Relaxed crystal structures

BaAu2SnSe4 (I222), relaxed in r2SCAN:
{"group": "I222", "cell": {"a": 6.852, "b": 8.204, "c": 8.48}, "sites": [["Ba", "2a", 0, 0, 0], ["Au", "4j", 0, 0.5, 0.175], ["Sn", "2c", 0, 0, 0.5], ["Se", "8k", 0.2136, 0.1783, 0.3214]]}

Ag2BaSnSe4 (I222), relaxed in r2SCAN:
{"group": "I222", "cell": {"a": 7.149, "b": 7.579, "c": 8.45}, "sites": [["Ba", "2a", 0, 0, 0], ["Ag", "4j", 0, 0.5, 0.1777], ["Sn", "2c", 0, 0, 0.5], ["Se", "8k", 0.2053, 0.1941, 0.3267]]}

Ag2SrGeSe4 (I222), relaxed in r2SCAN:
{"group": "I222", "cell": {"a": 7.1, "b": 7.286, "c": 7.968}, "sites": [["Sr", "2a", 0, 0, 0], ["Ag", "4j", 0, 0.5, 0.1878], ["Ge", "2c", 0, 0, 0.5], ["Se", "8k", 0.1923, 0.1903, 0.3312]]}

Ag2SrSnTe4 (I222), relaxed in r2SCAN:
{"group": "I222", "cell": {"a": 7.616, "b": 8.144, "c": 8.571}, "sites": [["Sr", "2a", 0, 0, 0], ["Ag", "4j", 0, 0.5, 0.1724], ["Sn", "2c", 0, 0, 0.5], ["Te", "8k", 0.2117, 0.1961, 0.3151]]}

Ag2BaSiTe4 (I222), relaxed in r2SCAN:
{"group": "I222", "cell": {"a": 7.475, "b": 7.906, "c": 8.82}, "sites": [["Ba", "2a", 0, 0, 0], ["Ag", "4j", 0, 0.5, 0.1723], ["Si", "2c", 0, 0, 0.5], ["Te", "8k", 0.1942, 0.1883, 0.3377]]}

Ag2BaPbSe4 (I222), relaxed in r2SCAN:
{"group": "I222", "cell": {"a": 7.202, "b": 7.632, "c": 8.495}, "sites": [["Ba", "2a", 0, 0, 0], ["Ag", "4j", 0, 0.5, 0.1782], ["Pb", "2c", 0, 0, 0.5], ["Se", "8k", 0.2137, 0.1984, 0.3194]]}

Ag2RaGeTe4 (I222), relaxed in r2SCAN:
{"group": "I222", "cell": {"a": 7.477, "b": 8.127, "c": 9.047}, "sites": [["Ra", "2a", 0, 0, 0], ["Ag", "4j", 0, 0.5, 0.166], ["Ge", "2c", 0, 0, 0.5], ["Te", "8k", 0.2, 0.1873, 0.3353]]}
